Relaxed structures from a DFT study of Ir(acac)(CO)2 adsorbed on Ir(111) precovered with 7.4 O per nm²

They can include metastable forms and reference structures, such as a clean host or a free molecule. Learned potentials proposed many of the starting structures, and made any amorphous part.

A slab (C7H7Ir151O16), relaxed in rev-vdW-DF2 with the first 100 atoms held:
181
Lattice="13.643 0 0 -6.8215 11.8152 0 0 0 30" pbc="T T F"
Ir 1.364 0.788 6
Ir 4.093 0.788 6
Ir 6.821 0.788 6
Ir 9.55 0.788 6
Ir 12.279 0.788 6
Ir 0 3.151 6
Ir 2.729 3.151 6
Ir 5.457 3.151 6
Ir 8.186 3.151 6
Ir 10.914 3.151 6
Ir -1.364 5.514 6
Ir 1.364 5.514 6
Ir 4.093 5.514 6
Ir 6.822 5.514 6
Ir 9.55 5.514 6
Ir -2.729 7.877 6
Ir 0 7.877 6
Ir 2.729 7.877 6
Ir 5.457 7.877 6
Ir 8.186 7.877 6
Ir -4.093 10.24 6
Ir -1.364 10.24 6
Ir 1.364 10.24 6
Ir 4.093 10.24 6
Ir 6.822 10.24 6
Ir 0 0 8.228
Ir 2.729 0 8.228
Ir 5.457 0 8.228
Ir 8.186 0 8.228
Ir 10.914 0 8.228
Ir -1.364 2.363 8.228
Ir 1.364 2.363 8.228
Ir 4.093 2.363 8.228
Ir 6.822 2.363 8.228
Ir 9.55 2.363 8.228
Ir -2.729 4.726 8.228
Ir 0 4.726 8.228
Ir 2.729 4.726 8.228
Ir 5.457 4.726 8.228
Ir 8.186 4.726 8.228
Ir -4.093 7.089 8.228
Ir -1.364 7.089 8.228
Ir 1.364 7.089 8.228
Ir 4.093 7.089 8.228
Ir 6.821 7.089 8.228
Ir -5.457 9.452 8.228
Ir -2.729 9.452 8.228
Ir 0 9.452 8.228
Ir 2.729 9.452 8.228
Ir 5.457 9.452 8.228
Ir 0 1.575 10.456
Ir 2.729 1.575 10.456
Ir 5.457 1.575 10.456
Ir 8.186 1.575 10.456
Ir 10.914 1.575 10.456
Ir -1.364 3.938 10.456
Ir 1.364 3.938 10.456
Ir 4.093 3.938 10.456
Ir 6.822 3.938 10.456
Ir 9.55 3.938 10.456
Ir -2.729 6.301 10.456
Ir 0 6.301 10.456
Ir 2.729 6.301 10.456
Ir 5.457 6.301 10.456
Ir 8.186 6.301 10.456
Ir -4.093 8.665 10.456
Ir -1.364 8.665 10.456
Ir 1.364 8.665 10.456
Ir 4.093 8.665 10.456
Ir 6.821 8.665 10.456
Ir -5.457 11.027 10.456
Ir -2.729 11.027 10.456
Ir 0 11.027 10.456
Ir 2.729 11.027 10.456
Ir 5.457 11.027 10.456
Ir 1.364 0.788 12.684
Ir 4.093 0.788 12.684
Ir 6.821 0.788 12.684
Ir 9.55 0.788 12.684
Ir 12.279 0.788 12.684
Ir 0 3.151 12.684
Ir 2.729 3.151 12.684
Ir 5.457 3.151 12.684
Ir 8.186 3.151 12.684
Ir 10.914 3.151 12.684
Ir -1.364 5.514 12.684
Ir 1.364 5.514 12.684
Ir 4.093 5.514 12.684
Ir 6.822 5.514 12.684
Ir 9.55 5.514 12.684
Ir -2.729 7.877 12.684
Ir 0 7.877 12.684
Ir 2.729 7.877 12.684
Ir 5.457 7.877 12.684
Ir 8.186 7.877 12.684
Ir -4.093 10.24 12.684
Ir -1.364 10.24 12.684
Ir 1.364 10.24 12.684
Ir 4.093 10.24 12.684
Ir 6.822 10.24 12.684
Ir 1.364 2.363 14.93
Ir 4.098 2.381 14.909
Ir 6.817 2.353 14.932
Ir 9.531 2.354 14.883
Ir 12.276 2.356 14.884
Ir -2.727 4.734 14.887
Ir 0.003 4.735 14.871
Ir 2.705 4.73 14.928
Ir 5.459 4.722 14.859
Ir 8.19 4.75 14.886
Ir -4.093 7.088 14.941
Ir -1.38 7.096 14.92
Ir 1.382 7.081 14.888
Ir 4.113 7.099 14.916
Ir 6.807 7.099 14.915
Ir 5.46 9.435 14.924
Ir -5.456 9.453 14.87
Ir 0.013 9.456 14.918
Ir 2.719 9.46 14.919
Ir -4.111 11.799 14.926
Ir -1.381 11.809 14.888
Ir 1.36 11.796 14.906
Ir 4.117 11.803 14.891
Ir 0.004 0.021 14.964
Ir -2.732 9.446 14.964
Ir -1.376 3.942 16.976
Ir 9.577 3.933 17.042
Ir 2.732 1.603 17.066
Ir 10.913 1.612 17.067
Ir 8.222 1.658 17.147
Ir 4.084 3.943 17.089
Ir 6.859 3.922 17.09
Ir 8.232 6.244 17.142
Ir -0.003 6.269 17.061
Ir 5.434 1.713 17.199
Ir -2.71 6.214 17.239
Ir 2.71 6.263 17.153
Ir 5.478 6.32 17.21
Ir -4.064 8.577 17.208
Ir -1.39 8.578 17.161
Ir 4.146 8.625 17.178
Ir 6.793 8.615 17.224
Ir 1.372 8.706 17.175
Ir 0.064 11.008 17.178
Ir 2.69 11.041 17.173
Ir -5.496 11.072 17.197
Ir -2.698 11.085 17.227
Ir 5.477 11.07 17.154
Ir -0.051 1.586 17.348
Ir 1.381 3.969 17.275
O 6.836 0.856 18.41
O 4.101 5.438 18.449
O 0.003 7.783 18.436
O 2.729 7.859 18.445
O -4.106 10.222 18.414
O -1.322 10.185 18.433
O 4.091 10.263 18.423
O 4.047 0.922 18.481
O 9.605 0.881 18.453
O 6.866 5.406 18.455
O 8.22 7.794 18.481
O 6.803 10.251 18.472
C 1.627 3.837 19.25
C -0.13 1.506 19.318
Ir -0.385 3.56 19.284
C -2.834 5.724 19.501
H -3.662 6.402 19.742
C 10.459 4.329 19.861
O 11.308 3.383 19.989
H 8.326 4.702 19.998
O 2.391 3.876 20.145
C -1.588 6.155 20.126
O -0.55 5.426 20.204
O -0.091 0.823 20.277
H 8.837 2.992 20.288
H -2.117 8.232 20.276
C 9.098 4.049 20.422
C -1.553 7.47 20.833
H -0.521 7.799 20.993
H 9.149 4.249 21.509
H -2.051 7.34 21.811

A slab (C7H7Ir151O16), relaxed in rev-vdW-DF2 with the first 100 atoms held:
181
Lattice="13.643 0 0 -6.8215 11.8152 0 0 0 30" pbc="T T F"
Ir 1.364 0.788 6
Ir 4.093 0.788 6
Ir 6.821 0.788 6
Ir 9.55 0.788 6
Ir 12.279 0.788 6
Ir 0 3.151 6
Ir 2.729 3.151 6
Ir 5.457 3.151 6
Ir 8.186 3.151 6
Ir 10.914 3.151 6
Ir -1.364 5.514 6
Ir 1.364 5.514 6
Ir 4.093 5.514 6
Ir 6.822 5.514 6
Ir 9.55 5.514 6
Ir -2.729 7.877 6
Ir 0 7.877 6
Ir 2.729 7.877 6
Ir 5.457 7.877 6
Ir 8.186 7.877 6
Ir -4.093 10.24 6
Ir -1.364 10.24 6
Ir 1.364 10.24 6
Ir 4.093 10.24 6
Ir 6.822 10.24 6
Ir 0 0 8.228
Ir 2.729 0 8.228
Ir 5.457 0 8.228
Ir 8.186 0 8.228
Ir 10.914 0 8.228
Ir -1.364 2.363 8.228
Ir 1.364 2.363 8.228
Ir 4.093 2.363 8.228
Ir 6.822 2.363 8.228
Ir 9.55 2.363 8.228
Ir -2.729 4.726 8.228
Ir 0 4.726 8.228
Ir 2.729 4.726 8.228
Ir 5.457 4.726 8.228
Ir 8.186 4.726 8.228
Ir -4.093 7.089 8.228
Ir -1.364 7.089 8.228
Ir 1.364 7.089 8.228
Ir 4.093 7.089 8.228
Ir 6.821 7.089 8.228
Ir -5.457 9.452 8.228
Ir -2.729 9.452 8.228
Ir 0 9.452 8.228
Ir 2.729 9.452 8.228
Ir 5.457 9.452 8.228
Ir 0 1.575 10.456
Ir 2.729 1.575 10.456
Ir 5.457 1.575 10.456
Ir 8.186 1.575 10.456
Ir 10.914 1.575 10.456
Ir -1.364 3.938 10.456
Ir 1.364 3.938 10.456
Ir 4.093 3.938 10.456
Ir 6.822 3.938 10.456
Ir 9.55 3.938 10.456
Ir -2.729 6.301 10.456
Ir 0 6.301 10.456
Ir 2.729 6.301 10.456
Ir 5.457 6.301 10.456
Ir 8.186 6.301 10.456
Ir -4.093 8.665 10.456
Ir -1.364 8.665 10.456
Ir 1.364 8.665 10.456
Ir 4.093 8.665 10.456
Ir 6.821 8.665 10.456
Ir -5.457 11.027 10.456
Ir -2.729 11.027 10.456
Ir 0 11.027 10.456
Ir 2.729 11.027 10.456
Ir 5.457 11.027 10.456
Ir 1.364 0.788 12.684
Ir 4.093 0.788 12.684
Ir 6.821 0.788 12.684
Ir 9.55 0.788 12.684
Ir 12.279 0.788 12.684
Ir 0 3.151 12.684
Ir 2.729 3.151 12.684
Ir 5.457 3.151 12.684
Ir 8.186 3.151 12.684
Ir 10.914 3.151 12.684
Ir -1.364 5.514 12.684
Ir 1.364 5.514 12.684
Ir 4.093 5.514 12.684
Ir 6.822 5.514 12.684
Ir 9.55 5.514 12.684
Ir -2.729 7.877 12.684
Ir 0 7.877 12.684
Ir 2.729 7.877 12.684
Ir 5.457 7.877 12.684
Ir 8.186 7.877 12.684
Ir -4.093 10.24 12.684
Ir -1.364 10.24 12.684
Ir 1.364 10.24 12.684
Ir 4.093 10.24 12.684
Ir 6.822 10.24 12.684
Ir -0.011 0.028 14.892
Ir 5.461 0.017 14.883
Ir 10.909 0.003 14.93
Ir 1.366 2.385 14.896
Ir 4.08 2.359 14.884
Ir 6.83 2.36 14.883
Ir 9.558 2.366 14.9
Ir -2.714 4.709 14.893
Ir -0.002 4.739 14.892
Ir 2.728 4.725 14.929
Ir 5.454 4.739 14.886
Ir 8.176 4.731 14.908
Ir -4.07 7.078 14.898
Ir 1.351 7.086 14.895
Ir 4.074 7.075 14.898
Ir 6.84 7.098 14.918
Ir -2.722 9.434 14.909
Ir 5.441 9.442 14.915
Ir 0.018 9.452 14.892
Ir 8.175 9.465 14.915
Ir -4.096 11.797 14.908
Ir 1.367 11.805 14.9
Ir 12.269 2.361 14.964
Ir -1.361 7.089 14.959
Ir 2.73 9.465 14.964
Ir 8.18 1.571 17.042
Ir -0.001 1.557 17.15
Ir 2.78 1.551 17.093
Ir 5.465 1.586 17.094
Ir 4.108 3.918 17.113
Ir 6.815 3.924 17.099
Ir 9.508 3.899 17.081
Ir 5.468 6.252 17.106
Ir -4.047 8.676 17.113
Ir -2.715 11.044 17.087
Ir 5.447 11.049 17.087
Ir -0.014 11.081 17.093
Ir -1.398 3.91 17.183
Ir 1.462 3.905 17.187
Ir 2.788 6.227 17.178
Ir 8.154 6.23 17.172
Ir -2.749 6.316 17.177
Ir -1.441 8.69 17.186
Ir 1.356 8.719 17.172
Ir 4.098 8.677 17.154
Ir 6.835 8.672 17.215
Ir -5.394 11.024 17.175
Ir 10.932 1.598 17.306
Ir 0.014 6.289 17.285
Ir 2.711 11.002 17.309
O 1.466 0.803 18.45
O 0.045 3.13 18.422
O 5.446 7.783 18.439
O 2.748 7.854 18.412
O 8.282 7.868 18.428
O 6.789 10.317 18.444
O 5.467 3.135 18.455
O 9.517 5.415 18.454
O -1.443 5.47 18.481
O 1.449 5.463 18.495
O -0.031 7.982 18.457
O -1.388 10.343 18.46
Ir 9.21 0.99 19.336
C 11.185 1.51 19.273
C 2.895 10.823 19.273
O 11.939 1.636 20.167
O 3.147 10.107 20.172
H 4.758 0.292 20.339
O 7.536 0.323 20.257
O 8.991 2.771 20.27
H 7.72 5.235 20.386
C 6.662 1.052 20.879
C 7.933 3.185 20.895
C 5.405 0.321 21.233
C 6.814 2.404 21.191
C 7.98 4.633 21.274
H -1.191 11.096 21.497
H 9 4.917 21.562
H 5.989 2.892 21.707
H 4.859 0.82 22.043
H 7.27 4.866 22.075

A slab (C7H7Ir151O16), relaxed in rev-vdW-DF2 with the first 100 atoms held:
181
Lattice="13.643 0 0 -6.8215 11.8152 0 0 0 30" pbc="T T F"
Ir 1.364 0.788 6
Ir 4.093 0.788 6
Ir 6.821 0.788 6
Ir 9.55 0.788 6
Ir 12.279 0.788 6
Ir 0 3.151 6
Ir 2.729 3.151 6
Ir 5.457 3.151 6
Ir 8.186 3.151 6
Ir 10.914 3.151 6
Ir -1.364 5.514 6
Ir 1.364 5.514 6
Ir 4.093 5.514 6
Ir 6.822 5.514 6
Ir 9.55 5.514 6
Ir -2.729 7.877 6
Ir 0 7.877 6
Ir 2.729 7.877 6
Ir 5.457 7.877 6
Ir 8.186 7.877 6
Ir -4.093 10.24 6
Ir -1.364 10.24 6
Ir 1.364 10.24 6
Ir 4.093 10.24 6
Ir 6.822 10.24 6
Ir 0 0 8.228
Ir 2.729 0 8.228
Ir 5.457 0 8.228
Ir 8.186 0 8.228
Ir 10.914 0 8.228
Ir -1.364 2.363 8.228
Ir 1.364 2.363 8.228
Ir 4.093 2.363 8.228
Ir 6.822 2.363 8.228
Ir 9.55 2.363 8.228
Ir -2.729 4.726 8.228
Ir 0 4.726 8.228
Ir 2.729 4.726 8.228
Ir 5.457 4.726 8.228
Ir 8.186 4.726 8.228
Ir -4.093 7.089 8.228
Ir -1.364 7.089 8.228
Ir 1.364 7.089 8.228
Ir 4.093 7.089 8.228
Ir 6.821 7.089 8.228
Ir -5.457 9.452 8.228
Ir -2.729 9.452 8.228
Ir 0 9.452 8.228
Ir 2.729 9.452 8.228
Ir 5.457 9.452 8.228
Ir 0 1.575 10.456
Ir 2.729 1.575 10.456
Ir 5.457 1.575 10.456
Ir 8.186 1.575 10.456
Ir 10.914 1.575 10.456
Ir -1.364 3.938 10.456
Ir 1.364 3.938 10.456
Ir 4.093 3.938 10.456
Ir 6.822 3.938 10.456
Ir 9.55 3.938 10.456
Ir -2.729 6.301 10.456
Ir 0 6.301 10.456
Ir 2.729 6.301 10.456
Ir 5.457 6.301 10.456
Ir 8.186 6.301 10.456
Ir -4.093 8.665 10.456
Ir -1.364 8.665 10.456
Ir 1.364 8.665 10.456
Ir 4.093 8.665 10.456
Ir 6.821 8.665 10.456
Ir -5.457 11.027 10.456
Ir -2.729 11.027 10.456
Ir 0 11.027 10.456
Ir 2.729 11.027 10.456
Ir 5.457 11.027 10.456
Ir 1.364 0.788 12.684
Ir 4.093 0.788 12.684
Ir 6.821 0.788 12.684
Ir 9.55 0.788 12.684
Ir 12.279 0.788 12.684
Ir 0 3.151 12.684
Ir 2.729 3.151 12.684
Ir 5.457 3.151 12.684
Ir 8.186 3.151 12.684
Ir 10.914 3.151 12.684
Ir -1.364 5.514 12.684
Ir 1.364 5.514 12.684
Ir 4.093 5.514 12.684
Ir 6.822 5.514 12.684
Ir 9.55 5.514 12.684
Ir -2.729 7.877 12.684
Ir 0 7.877 12.684
Ir 2.729 7.877 12.684
Ir 5.457 7.877 12.684
Ir 8.186 7.877 12.684
Ir -4.093 10.24 12.684
Ir -1.364 10.24 12.684
Ir 1.364 10.24 12.684
Ir 4.093 10.24 12.684
Ir 6.822 10.24 12.684
Ir 5.445 0.006 14.914
Ir 1.365 2.369 14.924
Ir 4.085 2.375 14.936
Ir 6.833 2.375 14.908
Ir 9.535 2.356 14.886
Ir 12.274 2.358 14.884
Ir -2.726 4.732 14.888
Ir 0.007 4.739 14.874
Ir 5.453 4.73 14.863
Ir 8.172 4.743 14.913
Ir -1.38 7.092 14.917
Ir 1.384 7.076 14.888
Ir 4.108 7.101 14.92
Ir 6.808 7.104 14.914
Ir 9.545 7.069 14.91
Ir -2.724 9.445 14.934
Ir 5.461 9.435 14.92
Ir -5.459 9.466 14.892
Ir 0.011 9.458 14.905
Ir 2.72 9.461 14.919
Ir -4.107 11.803 14.884
Ir 1.361 11.796 14.914
Ir 4.111 11.806 14.893
Ir -0.006 0.018 14.95
Ir 2.72 4.717 14.962
Ir -1.374 3.945 16.977
Ir 9.573 3.931 17.05
Ir 2.743 1.54 17.078
Ir 5.437 1.576 17.131
Ir 10.912 1.607 17.072
Ir -0.007 6.279 17.058
Ir 2.706 6.274 17.147
Ir 8.255 6.276 17.137
Ir -4.055 8.611 17.101
Ir 8.236 1.636 17.151
Ir 4.069 3.907 17.183
Ir 6.885 3.926 17.201
Ir -2.707 6.216 17.24
Ir 5.487 6.363 17.214
Ir -1.418 8.592 17.158
Ir 4.153 8.645 17.176
Ir 6.828 8.638 17.209
Ir 1.354 8.709 17.171
Ir -2.812 11.012 17.166
Ir 0.031 10.984 17.166
Ir 2.688 11.025 17.184
Ir -5.436 11.089 17.18
Ir 5.479 11.066 17.157
Ir 1.384 3.961 17.286
Ir -0.087 1.6 17.352
O 6.824 0.789 18.401
O 4.085 5.508 18.438
O -0.015 7.8 18.432
O 2.719 7.868 18.431
O -1.419 10.207 18.429
O 4.1 10.26 18.441
O 2.727 0.077 18.547
O 9.617 0.865 18.463
O 5.456 3.126 18.453
O 6.888 5.517 18.461
O 8.302 7.873 18.466
O 6.858 10.256 18.456
C -0.138 1.497 19.316
Ir -0.398 3.558 19.288
C 1.611 3.84 19.264
C -2.845 5.725 19.495
H -3.672 6.405 19.734
C 10.445 4.33 19.857
O 11.294 3.383 19.99
H 8.317 4.721 20.026
C -1.599 6.155 20.121
O 2.372 3.894 20.162
O -0.562 5.425 20.203
O -0.09 0.814 20.273
H 8.815 3.003 20.293
H -2.117 8.235 20.259
C 9.088 4.056 20.433
C -1.563 7.473 20.825
H -0.531 7.797 20.992
H 9.158 4.245 21.521
H -2.071 7.349 21.797

A slab (C7H7Ir151O16), relaxed in rev-vdW-DF2 with the first 100 atoms held:
181
Lattice="13.643 0 0 -6.8215 11.8152 0 0 0 30" pbc="T T F"
Ir 1.364 0.788 6
Ir 4.093 0.788 6
Ir 6.821 0.788 6
Ir 9.55 0.788 6
Ir 12.279 0.788 6
Ir 0 3.151 6
Ir 2.729 3.151 6
Ir 5.457 3.151 6
Ir 8.186 3.151 6
Ir 10.914 3.151 6
Ir -1.364 5.514 6
Ir 1.364 5.514 6
Ir 4.093 5.514 6
Ir 6.822 5.514 6
Ir 9.55 5.514 6
Ir -2.729 7.877 6
Ir 0 7.877 6
Ir 2.729 7.877 6
Ir 5.457 7.877 6
Ir 8.186 7.877 6
Ir -4.093 10.24 6
Ir -1.364 10.24 6
Ir 1.364 10.24 6
Ir 4.093 10.24 6
Ir 6.822 10.24 6
Ir 0 0 8.228
Ir 2.729 0 8.228
Ir 5.457 0 8.228
Ir 8.186 0 8.228
Ir 10.914 0 8.228
Ir -1.364 2.363 8.228
Ir 1.364 2.363 8.228
Ir 4.093 2.363 8.228
Ir 6.822 2.363 8.228
Ir 9.55 2.363 8.228
Ir -2.729 4.726 8.228
Ir 0 4.726 8.228
Ir 2.729 4.726 8.228
Ir 5.457 4.726 8.228
Ir 8.186 4.726 8.228
Ir -4.093 7.089 8.228
Ir -1.364 7.089 8.228
Ir 1.364 7.089 8.228
Ir 4.093 7.089 8.228
Ir 6.821 7.089 8.228
Ir -5.457 9.452 8.228
Ir -2.729 9.452 8.228
Ir 0 9.452 8.228
Ir 2.729 9.452 8.228
Ir 5.457 9.452 8.228
Ir 0 1.575 10.456
Ir 2.729 1.575 10.456
Ir 5.457 1.575 10.456
Ir 8.186 1.575 10.456
Ir 10.914 1.575 10.456
Ir -1.364 3.938 10.456
Ir 1.364 3.938 10.456
Ir 4.093 3.938 10.456
Ir 6.822 3.938 10.456
Ir 9.55 3.938 10.456
Ir -2.729 6.301 10.456
Ir 0 6.301 10.456
Ir 2.729 6.301 10.456
Ir 5.457 6.301 10.456
Ir 8.186 6.301 10.456
Ir -4.093 8.665 10.456
Ir -1.364 8.665 10.456
Ir 1.364 8.665 10.456
Ir 4.093 8.665 10.456
Ir 6.821 8.665 10.456
Ir -5.457 11.027 10.456
Ir -2.729 11.027 10.456
Ir 0 11.027 10.456
Ir 2.729 11.027 10.456
Ir 5.457 11.027 10.456
Ir 1.364 0.788 12.684
Ir 4.093 0.788 12.684
Ir 6.821 0.788 12.684
Ir 9.55 0.788 12.684
Ir 12.279 0.788 12.684
Ir 0 3.151 12.684
Ir 2.729 3.151 12.684
Ir 5.457 3.151 12.684
Ir 8.186 3.151 12.684
Ir 10.914 3.151 12.684
Ir -1.364 5.514 12.684
Ir 1.364 5.514 12.684
Ir 4.093 5.514 12.684
Ir 6.822 5.514 12.684
Ir 9.55 5.514 12.684
Ir -2.729 7.877 12.684
Ir 0 7.877 12.684
Ir 2.729 7.877 12.684
Ir 5.457 7.877 12.684
Ir 8.186 7.877 12.684
Ir -4.093 10.24 12.684
Ir -1.364 10.24 12.684
Ir 1.364 10.24 12.684
Ir 4.093 10.24 12.684
Ir 6.822 10.24 12.684
Ir -0.001 0.017 14.892
Ir 5.453 0.019 14.891
Ir 1.378 2.369 14.905
Ir 4.099 2.381 14.885
Ir 6.822 2.352 14.926
Ir 9.542 2.354 14.884
Ir 12.271 2.365 14.858
Ir -2.717 4.737 14.915
Ir -0.011 4.734 14.911
Ir 2.725 4.707 14.916
Ir 5.463 4.742 14.899
Ir 8.186 4.721 14.914
Ir -1.351 7.098 14.922
Ir 1.381 7.085 14.895
Ir 4.074 7.083 14.895
Ir 6.805 7.094 14.931
Ir 9.546 7.078 14.873
Ir 0.001 9.449 14.886
Ir 8.187 9.431 14.923
Ir -2.732 9.451 14.944
Ir 2.727 9.48 14.945
Ir 5.452 9.461 14.89
Ir -4.1 11.797 14.914
Ir 1.361 11.81 14.919
Ir 4.084 11.813 14.924
Ir 8.192 1.53 17.112
Ir 10.925 1.547 17.103
Ir 0.008 1.574 17.081
Ir 2.714 1.573 17.1
Ir 5.495 1.572 17.148
Ir 6.914 3.939 17.142
Ir 9.503 3.982 17.127
Ir 8.171 6.202 17.144
Ir -2.72 6.267 17.119
Ir 1.43 8.657 17.105
Ir 4.033 8.673 17.108
Ir -5.472 11.056 17.1
Ir 0.006 11.051 17.081
Ir 5.462 11.115 17.098
Ir 1.412 3.847 17.169
Ir 4.084 3.901 17.178
Ir -1.382 3.985 17.179
Ir -0.024 6.274 17.175
Ir 2.732 6.319 17.155
Ir 5.481 6.294 17.186
Ir -4.096 8.675 17.208
Ir -1.338 8.68 17.221
Ir 6.777 8.698 17.222
Ir -2.809 11.029 17.188
Ir 2.72 10.987 17.369
O 4.021 0.826 18.448
O 5.574 3.177 18.434
O 10.837 3.161 18.405
O 1.359 5.467 18.424
O 4.102 5.5 18.447
O 8.197 7.754 18.421
O 0.106 7.906 18.44
O -1.327 10.326 18.438
O -0.016 3.064 18.455
O -2.751 7.772 18.462
O 5.342 7.929 18.452
O 6.815 10.375 18.466
C 2.659 10.609 19.293
Ir 9.313 0.851 19.543
C 7.496 0.744 19.872
O 11.303 0.633 19.995
H 0.31 0.872 20.029
O 2.706 9.774 20.122
O 6.44 0.692 20.333
O 9.26 2.51 20.709
C 12.021 1.4 20.753
H 9.877 5.164 20.854
C -0.232 0.9 20.989
C 10.285 3.118 21.216
C 11.583 2.609 21.301
H 6.549 11.68 21.356
H 0.319 1.533 21.694
C 9.967 4.491 21.724
H -1.325 3.208 21.836
H 8.998 4.494 22.24
H 10.753 4.877 22.383

A slab (C7H7Ir151O16), relaxed in rev-vdW-DF2 with the first 100 atoms held:
181
Lattice="13.643 0 0 -6.8215 11.8152 0 0 0 30" pbc="T T F"
Ir 1.364 0.788 6
Ir 4.093 0.788 6
Ir 6.821 0.788 6
Ir 9.55 0.788 6
Ir 12.279 0.788 6
Ir 0 3.151 6
Ir 2.729 3.151 6
Ir 5.457 3.151 6
Ir 8.186 3.151 6
Ir 10.914 3.151 6
Ir -1.364 5.514 6
Ir 1.364 5.514 6
Ir 4.093 5.514 6
Ir 6.822 5.514 6
Ir 9.55 5.514 6
Ir -2.729 7.877 6
Ir 0 7.877 6
Ir 2.729 7.877 6
Ir 5.457 7.877 6
Ir 8.186 7.877 6
Ir -4.093 10.24 6
Ir -1.364 10.24 6
Ir 1.364 10.24 6
Ir 4.093 10.24 6
Ir 6.822 10.24 6
Ir 0 0 8.228
Ir 2.729 0 8.228
Ir 5.457 0 8.228
Ir 8.186 0 8.228
Ir 10.914 0 8.228
Ir -1.364 2.363 8.228
Ir 1.364 2.363 8.228
Ir 4.093 2.363 8.228
Ir 6.822 2.363 8.228
Ir 9.55 2.363 8.228
Ir -2.729 4.726 8.228
Ir 0 4.726 8.228
Ir 2.729 4.726 8.228
Ir 5.457 4.726 8.228
Ir 8.186 4.726 8.228
Ir -4.093 7.089 8.228
Ir -1.364 7.089 8.228
Ir 1.364 7.089 8.228
Ir 4.093 7.089 8.228
Ir 6.821 7.089 8.228
Ir -5.457 9.452 8.228
Ir -2.729 9.452 8.228
Ir 0 9.452 8.228
Ir 2.729 9.452 8.228
Ir 5.457 9.452 8.228
Ir 0 1.575 10.456
Ir 2.729 1.575 10.456
Ir 5.457 1.575 10.456
Ir 8.186 1.575 10.456
Ir 10.914 1.575 10.456
Ir -1.364 3.938 10.456
Ir 1.364 3.938 10.456
Ir 4.093 3.938 10.456
Ir 6.822 3.938 10.456
Ir 9.55 3.938 10.456
Ir -2.729 6.301 10.456
Ir 0 6.301 10.456
Ir 2.729 6.301 10.456
Ir 5.457 6.301 10.456
Ir 8.186 6.301 10.456
Ir -4.093 8.665 10.456
Ir -1.364 8.665 10.456
Ir 1.364 8.665 10.456
Ir 4.093 8.665 10.456
Ir 6.821 8.665 10.456
Ir -5.457 11.027 10.456
Ir -2.729 11.027 10.456
Ir 0 11.027 10.456
Ir 2.729 11.027 10.456
Ir 5.457 11.027 10.456
Ir 1.364 0.788 12.684
Ir 4.093 0.788 12.684
Ir 6.821 0.788 12.684
Ir 9.55 0.788 12.684
Ir 12.279 0.788 12.684
Ir 0 3.151 12.684
Ir 2.729 3.151 12.684
Ir 5.457 3.151 12.684
Ir 8.186 3.151 12.684
Ir 10.914 3.151 12.684
Ir -1.364 5.514 12.684
Ir 1.364 5.514 12.684
Ir 4.093 5.514 12.684
Ir 6.822 5.514 12.684
Ir 9.55 5.514 12.684
Ir -2.729 7.877 12.684
Ir 0 7.877 12.684
Ir 2.729 7.877 12.684
Ir 5.457 7.877 12.684
Ir 8.186 7.877 12.684
Ir -4.093 10.24 12.684
Ir -1.364 10.24 12.684
Ir 1.364 10.24 12.684
Ir 4.093 10.24 12.684
Ir 6.822 10.24 12.684
Ir 5.464 0.003 14.871
Ir 8.185 0.002 14.934
Ir 10.913 0.004 14.863
Ir 13.631 0.001 14.907
Ir 1.372 2.372 14.918
Ir 4.083 2.355 14.903
Ir 6.828 2.367 14.942
Ir 9.552 2.37 14.876
Ir 12.278 2.351 14.922
Ir -2.728 4.728 14.915
Ir -0.009 4.727 14.866
Ir 2.716 4.739 14.919
Ir 5.461 4.719 14.895
Ir 8.19 4.74 14.902
Ir -1.362 7.098 14.923
Ir 1.357 7.093 14.864
Ir 4.08 7.089 14.931
Ir 6.82 7.091 14.868
Ir 9.539 7.083 14.9
Ir 0.001 9.441 14.912
Ir 5.458 9.435 14.915
Ir -5.447 9.466 14.913
Ir -2.736 9.454 14.922
Ir 2.727 9.473 14.897
Ir -4.079 11.812 14.892
Ir 5.467 1.597 17.122
Ir 10.918 1.572 17.13
Ir -1.448 3.942 17.133
Ir 4.078 3.932 17.065
Ir -2.704 6.211 17.139
Ir -0.008 6.302 17.13
Ir 5.427 6.291 17.113
Ir 1.363 8.666 17.125
Ir 6.825 8.679 17.1
Ir -5.459 11.024 17.098
Ir 0.032 11.007 17.115
Ir 5.476 11.009 17.097
Ir -0.083 1.494 17.165
Ir 8.118 1.516 17.202
Ir 2.736 1.621 17.181
Ir 1.404 3.939 17.18
Ir 6.746 3.925 17.164
Ir 9.613 3.992 17.163
Ir 2.772 6.27 17.195
Ir 8.197 6.293 17.223
Ir -1.264 8.621 17.164
Ir 4.186 8.616 17.188
Ir -4.123 8.738 17.177
Ir -2.74 11 17.207
Ir 2.69 11.016 17.195
O 1.336 0.726 18.448
O -0.066 3.155 18.379
O 8.233 3.174 18.379
O -2.717 7.805 18.376
O 2.706 7.901 18.432
O 4.155 10.248 18.429
O 4.154 0.831 18.451
O 9.586 0.821 18.458
O 1.321 5.546 18.458
O 6.708 5.522 18.458
O 8.123 7.95 18.465
O -1.273 10.237 18.458
H 11.728 1.574 20.205
H -0.996 8.04 20.401
H 0.361 6.872 20.618
H -0.35 2.22 20.805
H -0.112 4.563 20.792
C -1.187 4.733 20.845
C -2.018 3.604 20.878
O 10.335 3.634 20.877
C -1.623 6.064 20.929
C 12.208 2.224 20.953
O 6.694 3.51 21.04
C 7.627 4.189 20.995
Ir 9.131 5.267 20.968
O -2.854 6.436 21.012
C -0.626 7.184 20.982
C 8.033 6.744 21.166
O 7.347 7.655 21.341
H 11.973 1.796 21.94
H -0.523 7.522 22.026
